Relaxed surfaces of Sn7Nb12O44 (P-1)

Miller indices refer to the conventional cell with roughly a = 14.4 Å, b = 7.5 Å, c = 7.4 Å, alpha = 81.3°, beta = 90.0°, gamma = 102.5°. A slab's termination, or an adsorbate's site, needn't be the most stable one. Unless it was free, the lattice is the bulk crystal's, which may come from another functional.

A (100) slab (12 Nb, 44 O and 7 Sn atoms), relaxed in r2SCAN with the first 24 atoms held:
63
Lattice="7.4319 0 0 1.1331 7.374 0 0 0 27.8737" pbc="T T F"
O 4.454 1.789 11.576
O 6.149 4.116 11.581
O 1.31 5.368 11.684
O 1.992 0.496 11.752
O 1.21 3.06 12.712
O 3.743 4.443 12.683
O 5.535 6.74 12.666
O 6.921 0.816 12.922
Nb 1.24 1.169 13.263
Sn 5.642 4.834 13.447
Nb 1.884 5.007 13.38
Sn 4.994 1.179 13.468
O 3.107 1.576 14.22
O 5.75 2.94 14.238
O 7.512 5.315 14.2
O 2.623 6.585 14.178
O 2.505 4.151 15.204
O 5.627 0.471 15.332
O 0.732 1.858 15.284
O 5.049 5.593 15.27
Nb 2.744 2.408 16.057
Nb 6.521 2.393 16.137
Nb 3.355 6.061 16.12
Nb 7.034 6.124 16.15
O 3.2 4.191 7.227
O 1.017 2.263 7.499
O 5.544 5.941 7.45
O 6.028 0.818 7.591
Sn 3.609 5.928 8.119
O 1.658 6.371 8.113
Sn 2.865 2.538 8.24
Nb 6.785 2.29 8.393
Nb 7.171 6.294 8.356
O 2.985 0.577 8.852
O 4.84 2.873 8.99
O 7.289 4.348 8.964
O 6.655 6.889 9.982
O 7.327 1.897 10.072
O 2.418 3.281 10.081
O 4.098 5.586 10.065
Sn 3.707 0.012 10.787
Sn 4.3 3.677 10.819
Sn 7.989 3.71 10.813
O 2.649 0.37 16.524
O 4.478 2.579 16.503
O 6.931 4.107 16.508
O 1.362 6.283 16.496
O 1.968 2.665 17.807
O 3.494 5.248 17.834
O 6.629 1.593 17.869
O 6.287 6.359 17.881
O 2.092 0.305 19.536
Nb 2.29 2.146 19.593
O 4.316 2.051 19.605
Nb 3.04 5.635 19.64
O 1.169 5.751 19.632
Nb 6.18 1.961 19.671
O 6.366 4.005 19.661
Nb 6.579 5.852 19.686
O 0.629 2.305 20.421
O 2.924 3.966 20.404
O 4.881 6.02 20.446
O 6.059 0.292 20.468

A (100) slab (12 Nb, 44 O and 7 Sn atoms), relaxed in r2SCAN:
63
Lattice="7.4319 0 0 1.1331 7.374 0 0 0 28.8826" pbc="T T F"
O 4.797 2.196 7.461
O 1.781 5.878 7.506
O 1.819 3.175 8.533
O 7.26 1.217 8.631
O 6.065 6.955 8.588
O 4.205 4.876 8.684
Nb 5.238 1.485 8.939
Nb 2.162 5.067 8.958
Nb 1.49 1.451 9.255
Nb 5.852 5.24 9.367
O 2.923 6.933 9.9
O 3.553 1.719 10.002
O 6.057 3.236 10.008
O 7.852 5.417 9.992
O 1.076 2.122 10.993
O 6.061 0.766 11.131
O 2.904 4.434 11.056
O 5.439 5.87 11.072
Nb 6.59 2.4 11.843
Sn 2.977 2.562 11.795
Sn 3.519 6.221 11.791
Nb 7.414 6.234 12.028
O 1.686 6.606 12.473
O 3.029 0.654 12.587
O 4.844 2.935 12.59
O 7.368 4.349 12.55
O 7.292 2.029 13.505
O 6.576 6.871 13.504
O 2.432 3.259 13.672
O 4.126 5.589 13.673
Sn 3.716 0 14.441
Sn 0.567 3.687 14.441
Sn 4.282 3.687 14.441
O 4.439 1.785 15.209
O 6.133 4.115 15.211
O 1.989 0.503 15.378
O 1.273 5.345 15.377
O 1.197 3.025 16.333
O 3.721 4.439 16.292
O 5.536 6.72 16.295
O 6.879 0.768 16.41
Nb 1.151 1.14 16.855
Nb 1.975 4.974 17.039
Sn 5.046 1.153 17.091
Sn 5.588 4.812 17.088
O 3.126 1.504 17.811
O 5.661 2.94 17.827
O 2.504 6.608 17.751
O 7.489 5.252 17.89
O 0.713 1.957 18.89
O 2.508 4.138 18.875
O 5.012 5.655 18.881
O 5.642 0.441 18.982
Nb 2.712 2.134 19.516
Nb 7.075 5.923 19.627
Nb 6.403 2.307 19.924
Nb 3.327 5.889 19.943
O 4.36 2.498 20.198
O 2.5 0.419 20.295
O 6.746 4.199 20.349
O 1.305 6.157 20.252
O 6.784 1.496 21.376
O 3.768 5.178 21.422

A (1-10) slab (24 Nb, 88 O and 14 Sn atoms), relaxed in r2SCAN with the first 61 atoms held:
126
Lattice="7.4319 0 0 -1.1439 14.6766 0 0 0 29.931" pbc="T T F"
O 2.967 13.805 11.669
O 2.648 6.989 11.876
O 4.391 10.968 12.026
O 4.09 4.066 12.315
O 5.616 8.097 12.32
Nb 5.821 3.598 12.362
Nb 2.044 3.67 12.399
O 5.458 1.6 12.632
Nb 7.325 0.566 12.748
O 0.401 2.7 12.667
O 6.61 5.351 12.663
Sn 3.571 0.766 12.797
O 1.644 0.138 12.988
O 5.429 13.602 12.959
Sn 3.705 12.561 13.165
O -0.522 10.307 13.342
O 1.981 11.52 13.371
Sn 4.983 9.68 13.533
Nb 1.229 9.879 13.582
O 1.945 5.095 13.667
O 0.721 7.746 13.663
O 3.096 8.846 13.697
Nb 6.51 6.775 13.93
O 2.938 2.348 14.01
O 4.464 6.38 14.014
Nb 2.733 6.847 13.968
O 3.019 14.154 14.304
O 5.906 3.456 14.454
O 4.443 11.317 14.66
O 7.075 0.881 14.886
O 5.739 8.438 14.999
O -0.187 12.819 15.336
O 6.927 5.938 15.477
O 1.199 9.865 15.551
O 0.903 3.016 15.832
Nb 2.664 2.638 15.893
Nb 6.343 2.591 15.946
O 2.494 7.165 15.882
O 2.186 0.537 16.109
O 4.65 1.642 16.149
O 3.466 4.351 16.139
Nb -0.762 14.34 16.169
Sn 2.912 14.355 16.354
O 2.405 12.361 16.506
O 4.811 13.511 16.508
Sn 0.556 11.503 16.697
Sn 4.272 11.503 16.697
O 3.732 9.496 16.885
O 6.138 10.645 16.888
Sn 5.631 8.651 17.04
O 5.038 6.687 17.245
Nb 1.873 8.666 17.225
O 6.222 3.978 17.255
O 0.069 7.792 17.284
Nb 3.344 5.739 17.448
O 7.193 1.165 17.512
Nb -0.409 5.692 17.5
O 1.352 5.313 17.561
O -0.088 13.141 17.842
O 2.76 2.392 17.917
O 1.299 10.187 18.058
O 4.926 5.503 7.01
O 5.918 2.865 7.821
O 7.251 0.209 8.221
O 0.039 11.931 8.263
Nb 5.418 4.713 8.424
O -0.024 5.03 8.355
O 3.466 3.777 8.777
O 1.171 2.579 8.869
O 1.506 9.279 8.903
Nb 1.695 4.816 9.005
O 2.355 6.485 9.03
Nb 6.767 1.796 9.069
O 1.33 14.48 9.194
O 4.799 0.878 9.293
Sn 2.991 1.823 9.339
O 2.658 11.623 9.532
Sn -0.546 13.561 9.542
Nb 0.648 10.792 9.557
O 4.966 12.696 9.604
Sn 3.116 13.61 9.711
O 5.205 6.164 9.803
O 6.248 9.784 9.823
O 3.963 8.774 10.043
Sn 4.446 10.752 10.058
O 0.133 7.437 10.345
O 6.163 3.182 10.466
Nb 5.783 7.802 10.481
Nb 2.061 8.032 10.471
O 7.374 0.523 10.739
O 1.514 4.563 10.833
O 0.23 12.233 10.829
O 2.82 2.023 11.303
O 1.483 9.542 11.441
O 2.817 14.51 18.355
O 2.656 7.44 18.516
O 4.119 11.697 18.714
O 3.862 4.82 18.91
O 5.479 8.872 19.054
O 5.214 2.068 19.324
O 6.657 6.036 19.264
Nb 6.944 1.557 19.413
Nb 3.228 1.492 19.612
O 1.446 0.643 19.769
Nb -0.138 13.255 19.763
Sn 3.533 13.323 19.968
O 5.449 14.352 19.996
O 6.514 11.678 20.139
O 0.133 3.107 20.223
O 1.538 12.776 20.166
O 0.693 8.072 20.383
Sn 4.852 10.492 20.397
Nb 2.436 7.654 20.51
Sn 6.134 7.626 20.657
O 3.106 9.289 20.677
O 3.974 0.333 20.846
O 2.954 3.019 20.761
O 4.239 6.705 20.796
Nb 3.794 4.701 20.856
O 2.009 5.625 21.217
O 4.06 12.035 21.36
O 5.387 4.262 21.53
Nb 0.077 4.673 21.602
O 5.698 9.246 21.68
O 6.859 6.369 22.037
O 0.465 3.946 23.079

A (010) slab (24 Nb, 88 O and 14 Sn atoms), relaxed in r2SCAN with the first 66 atoms held:
126
Lattice="7.4319 0 0 -0.0108 14.4111 0 0 0 30.9881" pbc="T T F"
O 1.945 8.15 11.7
O 6.149 0.155 11.786
O 0.401 5.572 12.002
O 3.732 13.563 12.348
O 5.458 4.596 12.511
O 2.494 11.04 12.615
O 4.111 1.97 12.884
O 6.927 9.771 12.864
Sn 5.631 12.903 12.896
O 1.31 0.329 13.03
Nb 7.325 3.752 13.119
Sn 3.571 3.95 13.063
Nb 1.873 13.006 13.05
O 5.906 7.107 13.189
O 2.938 5.923 13.345
O 1.644 3.496 13.537
O 0.069 12.274 13.531
O 5.038 11.291 14.037
O 6.573 2.425 14.107
O 3.466 8.713 14.219
O 0.903 7.399 14.606
O 5.524 14.083 14.584
Nb 7.023 10.549 14.748
Nb 3.344 10.564 14.68
Sn 4.849 1.619 14.797
O 7.075 5.074 14.828
Nb 2.664 7.099 14.845
O 2.612 12.575 14.765
Nb 6.343 7.084 14.913
O 4.163 3.565 15.009
O 1.352 10.249 14.987
O 6.222 8.935 15.374
O 3.125 0.812 15.486
O 4.65 6.357 15.556
O 2.186 5.374 16.062
O 0.611 14.152 16.056
O 6.749 11.725 16.248
O 3.781 10.541 16.404
Nb 0.382 4.642 16.543
Sn 6.116 13.699 16.53
Nb 2.362 13.897 16.474
O 0.957 2.908 16.563
O 5.587 1.268 16.709
Sn 4.056 4.746 16.697
O 2.76 7.877 16.729
O 7.193 6.609 16.978
O 4.229 13.053 17.082
O 5.955 4.085 17.245
O 1.854 12.077 17.591
O 3.549 3.082 17.807
O 0.311 9.499 17.893
O 2.343 0.439 18.198
O 5.223 8.209 18.22
Nb 0.212 11.362 18.3
Nb 3.866 11.443 18.297
Sn 1.7 2.428 18.394
Sn 5.416 2.428 18.394
O 3.948 5.932 18.371
O 6.872 13.335 18.417
Nb 6.954 7.824 18.49
Nb 3.177 7.905 18.487
O 1.056 4.417 18.589
O 5.597 11.058 18.567
O 3.078 9.768 18.894
O 7.282 1.774 18.981
O 1.534 7.19 19.197
O 4.565 12.747 7.388
O 3.219 1.84 7.772
Sn 3.597 14.347 7.928
O 1.91 13.37 8.202
O 6.991 12.317 8.745
O 1.048 3.549 8.842
Sn 5.019 11.944 9.241
O 5.706 10.077 9.287
O 7.141 1.215 9.402
Nb 1.208 12.13 9.4
Sn 2.856 2.949 9.469
O 1.7 6.329 9.487
Nb 6.816 3.094 9.562
O 3.074 11.145 9.678
O 4.393 13.93 9.708
O 6.157 4.852 9.86
O 4.797 2.446 9.979
O 0.813 10.344 10.339
O 2.392 1.326 10.586
O 6.643 7.807 10.666
O 4.117 6.535 10.965
Nb 6.417 9.672 11.006
O 1.186 13.162 10.998
O 2.81 4.216 11.079
Sn 0.536 0.716 11.159
Sn 4.301 0.812 11.239
Nb 2.059 6.249 11.156
Nb 2.686 9.805 11.214
O 5.743 11.758 11.218
Nb 5.856 6.192 11.287
O 7.399 2.772 11.377
O 4.42 9.367 11.434
O 4.935 0.739 19.568
O 3.53 12.684 19.74
O 6.549 6.228 19.752
Sn 6.787 0.082 20.025
O 5.266 3.53 20.042
Sn 4.719 5.378 20.107
O 0.748 11.334 20.084
O 2.488 1.976 20.216
Nb 3.03 0.228 20.28
O 7.122 8.782 20.428
Nb 1.055 5.308 20.473
O 4.093 7.598 20.503
O 1.135 14.019 20.808
O 2.91 5.17 20.913
O 0.371 4.009 21.34
O 4.408 10.546 21.47
O 6.267 13.052 21.475
Nb 0.609 12.044 21.814
Nb 4.046 8.784 21.92
O 3.81 14.303 21.918
O 0.585 6.728 21.961
Nb 0.12 8.461 22.122
Nb 4.326 12.403 22.192
O 2.271 8.782 22.471
O 2.318 12.181 22.454
O 0.052 10.544 22.644
O 5.673 8.312 22.826
O 4.836 12.225 23.8

A (011) slab (24 Nb, 88 O and 14 Sn atoms), relaxed in r2SCAN with the first 49 atoms held:
126
Lattice="9.698 0 0 -2.4123 14.2078 0 0 0 26.6085" pbc="T T F"
Sn 7.319 11.044 11.138
Nb 2.376 11.215 11.24
O 3.376 12.73 11.324
O 8.878 2.883 11.526
O -1.504 12.88 11.487
O 3.989 2.845 11.649
Nb 0.048 8.251 11.657
Nb 4.9 8.263 11.685
O 0.725 6.476 11.852
O 5.63 6.509 11.899
Nb 0.049 4.663 12.053
Nb 4.915 4.752 12.09
O 3.231 0.215 12.246
O -0.869 10.097 12.16
O 4.026 10.154 12.179
O 8.166 0.099 12.296
Sn 7.351 1.97 12.583
Nb 2.583 1.865 12.69
O 1.506 11.328 12.833
O 1.529 3.681 12.87
O 6.402 3.811 12.872
O 6.382 11.556 12.928
O 3.431 7.695 12.982
O 8.269 7.694 13.021
Sn 7.308 13.394 13.277
O 8.759 4.886 13.533
O 0.948 1.024 13.626
O 3.898 4.884 13.572
O 5.824 1.252 13.721
O 0.928 8.769 13.682
O 5.801 8.899 13.685
Nb 4.746 10.715 13.864
Sn -0.022 10.61 13.971
O 4.099 12.365 14.308
O -0.836 12.481 14.258
O 3.304 2.426 14.375
O 8.199 2.483 14.395
Nb 2.415 7.828 14.464
Nb 7.281 7.917 14.501
O 1.699 6.07 14.656
O 6.605 6.104 14.702
Nb 2.429 4.317 14.869
Nb 7.282 4.329 14.897
O 3.341 9.735 14.906
O -1.549 9.697 15.028
O 6.422 13.908 15.068
O 1.542 14.058 15.23
Nb 4.954 1.365 15.314
Sn 0.011 1.536 15.416
O -0.109 11.962 7.192
O 3.852 8.416 7.312
O -1.114 9.114 7.54
O 1.394 9.496 7.888
O 1.035 2.329 8.126
O 5.926 9.796 8.074
Nb 0.061 10.752 8.37
O 2.202 6.489 8.541
O 4.248 13.133 8.512
O 6.957 6.771 8.585
Nb 2.769 8.411 8.615
O 3.659 3.498 8.688
O 8.299 3.686 8.731
Nb 7.346 8.686 8.746
Sn 4.824 11.286 8.659
Nb 2.509 4.826 9.349
O 3.885 0.508 9.392
Nb 7.292 5.028 9.423
O -1.606 10.653 9.38
O 8.783 0.68 9.462
Nb 0.039 2.274 9.53
O 3.279 10.384 9.487
Sn 4.698 2.227 9.876
O 0.831 11.937 9.99
O 0.942 4.183 10.137
O -0.981 8.16 10.142
O 5.794 4.084 10.157
O 3.968 7.939 10.189
O 5.827 11.993 10.239
Sn 4.899 13.834 10.359
Sn 0.07 13.831 10.487
O 6.355 1.417 10.741
O 1.53 1.46 10.8
O 3.441 5.308 10.811
O 6.334 9.213 10.804
O 8.221 5.459 10.864
O 1.473 9.245 10.937
O 1.019 3.316 15.694
O 5.766 3.41 15.67
O -0.895 7.109 15.682
O 3.932 7.172 15.672
O 5.859 11.006 15.729
O 0.989 11.201 15.746
Sn 5.088 12.83 16.094
Sn -0.021 12.996 16.11
O 6.404 0.585 16.434
O 3.403 4.528 16.374
O 8.219 4.471 16.445
O 1.552 8.438 16.415
O 1.485 0.617 16.498
O 6.414 8.331 16.486
Sn 2.507 10.252 16.818
O 4.048 2.083 16.897
O 3.455 12.1 17.005
Nb 0.015 7.536 17.134
Nb 7.351 10.288 17.063
O -1.377 11.898 17.085
O 8.751 2.01 17.226
Nb 4.855 7.559 17.154
Nb 4.84 3.891 17.705
O 3.806 8.931 17.791
O 5.736 13.638 17.819
O -0.986 8.889 17.853
Sn 2.534 1.578 17.996
Nb -0.228 3.942 17.975
O 5.14 5.814 17.989
O 0.36 5.852 17.967
Nb 7.251 1.064 18.084
O 0.782 13.814 18.11
O 6.302 2.749 18.213
O 6.329 10.401 18.438
O 1.147 2.746 18.648
O 1.787 10.999 18.617
Sn 2.467 12.822 18.614
O 3.719 3.27 18.962
O 5.92 0.112 19.268
O 8.459 3.929 19.342
